Relaxed structures: Pm-3m YMg(100) on P63mc ZnO(11-20)

2 cells of YMg(100) on 1 of ZnO(11-20), with [01-1] along [0001]; the film is strained by +4.1% and −3.3% in the plane and +0.0% along its normal. The learned potential PET-MAD placed the film on the substrate, for up to three pairs of terminations. DFT then relaxed up to 6 Å on each side of the interface, with the rest of the substrate held and the rest of the film rigid, and the same atoms of each slab alone.

The interface (8 Mg, 28 O, 8 Y and 28 Zn atoms), relaxed in r2SCAN+rVV10:
72
Lattice="5.2019 0 0 0 5.5981 0 0 0 50.4" pbc="T T F"
O 3.242 0.98 7.153
O 0.642 4.628 7.156
Zn 5.065 0.711 7.399
Zn 2.465 4.895 7.401
Zn 2.601 1.911 8.724
Zn 0 3.692 8.722
O 0.631 1.843 8.775
O 3.232 3.761 8.774
O 3.218 0.95 10.371
Zn 5.193 0.916 10.405
O 0.618 4.651 10.372
Zn 2.592 4.683 10.406
O 0.627 1.866 11.994
Zn 2.603 1.866 11.994
Zn 0.002 3.732 11.994
O 3.228 3.732 11.994
Zn 0.002 0.933 13.61
O 3.228 0.933 13.61
O 0.627 4.665 13.61
Zn 2.603 4.665 13.61
O 0.627 1.866 15.226
Zn 2.603 1.866 15.226
Zn 0.002 3.732 15.226
O 3.228 3.732 15.226
Zn 0.002 0.933 16.842
O 3.228 0.933 16.842
O 0.627 4.665 16.842
Zn 2.603 4.665 16.842
O 0.627 1.866 18.458
Zn 2.603 1.866 18.458
Zn 0.002 3.732 18.458
O 3.228 3.732 18.458
Zn 0.002 0.933 20.074
O 3.228 0.933 20.074
O 0.627 4.665 20.074
Zn 2.603 4.665 20.074
O 0.627 1.866 21.69
Zn 2.603 1.866 21.69
Zn 0.002 3.732 21.69
O 3.228 3.732 21.69
O 3.211 0.93 23.309
Zn 5.183 0.93 23.289
O 0.61 4.667 23.31
Zn 2.582 4.666 23.29
O 0.604 1.881 24.89
Zn 2.575 1.856 24.929
O 3.205 3.715 24.89
Zn 5.176 3.739 24.929
O 3.195 0.894 26.533
Zn 5.168 0.969 26.49
Zn 2.567 4.625 26.49
O 0.594 4.7 26.534
O 0.652 2.012 28.017
O 3.253 3.582 28.017
Zn 2.66 1.614 28.289
Zn 0.059 3.979 28.289
Y 0.131 1.312 29.916
Y 2.732 4.28 29.917
Mg 2.707 1.484 31.825
Mg 0.106 4.108 31.825
Y 0.105 1.357 33.69
Y 2.706 4.236 33.69
Mg 2.703 1.397 35.598
Mg 0.102 4.196 35.598
Y 0.102 1.397 37.5
Y 2.703 4.196 37.5
Mg 2.704 1.398 39.371
Mg 0.103 4.197 39.371
Y 0.102 1.395 41.284
Y 2.703 4.194 41.284
Mg 2.704 1.394 43.225
Mg 0.103 4.193 43.225

The strained slab of Pm-3m YMg(100) alone (8 Mg and 8 Y atoms), relaxed in r2SCAN+rVV10:
16
Lattice="5.2019 0 0 0 5.5981 0 0 0 26.88" pbc="T T F"
Y 0.074 1.4 6.825
Y 2.675 4.199 6.825
Mg 2.675 1.4 8.637
Mg 0.074 4.199 8.637
Y 0.075 1.4 10.512
Y 2.676 4.199 10.512
Mg 2.675 1.399 12.433
Mg 0.075 4.198 12.433
Y 0.075 1.399 14.335
Y 2.675 4.198 14.335
Mg 2.677 1.4 16.206
Mg 0.076 4.199 16.206
Y 0.074 1.398 18.119
Y 2.675 4.197 18.119
Mg 2.677 1.397 20.06
Mg 0.076 4.196 20.06

The interface (8 Mg, 28 O, 8 Y and 28 Zn atoms), relaxed in r2SCAN+rVV10:
72
Lattice="5.2019 0 0 0 5.5981 0 0 0 50.4" pbc="T T F"
O 3.242 0.98 7.311
O 0.642 4.628 7.314
Zn 5.065 0.711 7.557
Zn 2.465 4.895 7.559
O 0.631 1.843 8.933
Zn 2.601 1.911 8.882
Zn 0 3.692 8.88
O 3.232 3.761 8.932
O 3.218 0.95 10.529
O 0.618 4.651 10.53
Zn 5.193 0.916 10.563
Zn 2.592 4.683 10.564
O 0.627 1.866 12.152
Zn 2.603 1.866 12.152
Zn 0.002 3.732 12.152
O 3.228 3.732 12.152
Zn 0.002 0.933 13.768
O 3.228 0.933 13.768
O 0.627 4.665 13.768
Zn 2.603 4.665 13.768
O 0.627 1.866 15.384
Zn 2.603 1.866 15.384
Zn 0.002 3.732 15.384
O 3.228 3.732 15.384
Zn 0.002 0.933 17
O 3.228 0.933 17
O 0.627 4.665 17
Zn 2.603 4.665 17
O 0.627 1.866 18.616
Zn 2.603 1.866 18.616
Zn 0.002 3.732 18.616
O 3.228 3.732 18.616
Zn 0.002 0.933 20.232
O 3.228 0.933 20.232
O 0.627 4.665 20.232
Zn 2.603 4.665 20.232
O 0.627 1.866 21.848
Zn 2.603 1.866 21.848
Zn 0.002 3.732 21.848
O 3.228 3.732 21.848
Zn 5.188 0.93 23.447
Zn 2.587 4.668 23.447
O 3.215 0.931 23.467
O 0.615 4.666 23.468
O 0.619 1.884 25.037
O 3.22 3.713 25.038
Zn 2.589 1.854 25.097
Zn 5.191 3.743 25.097
Zn 5.177 0.966 26.631
Zn 2.576 4.632 26.631
O 3.201 0.903 26.715
O 0.601 4.695 26.715
O 0.65 1.981 28.17
O 3.251 3.618 28.172
Zn 2.617 1.748 28.429
Zn 0.017 3.851 28.429
Mg 0.009 1.031 29.705
Mg 2.61 4.571 29.705
Y 2.673 1.412 31.843
Y 0.072 4.192 31.844
Mg 0.07 1.398 33.693
Mg 2.671 4.207 33.693
Y 2.677 1.403 35.544
Y 0.076 4.202 35.544
Mg 0.076 1.403 37.446
Mg 2.677 4.202 37.446
Y 2.675 1.405 39.34
Y 0.074 4.204 39.34
Mg 0.077 1.407 41.233
Mg 2.678 4.206 41.233
Y 2.677 1.403 43.06
Y 0.076 4.202 43.06

The strained slab of Pm-3m YMg(100) alone (8 Mg and 8 Y atoms), relaxed in r2SCAN+rVV10:
16
Lattice="5.2019 0 0 0 5.5981 0 0 0 26.88" pbc="T T F"
Mg 0.061 1.402 6.771
Mg 2.662 4.201 6.771
Y 2.662 1.403 8.759
Y 0.061 4.202 8.759
Mg 0.061 1.403 10.668
Mg 2.662 4.202 10.668
Y 2.661 1.403 12.545
Y 0.06 4.202 12.545
Mg 0.06 1.403 14.447
Mg 2.661 4.202 14.447
Y 2.659 1.404 16.341
Y 0.058 4.204 16.341
Mg 0.061 1.406 18.233
Mg 2.662 4.205 18.233
Y 2.661 1.403 20.061
Y 0.06 4.202 20.061
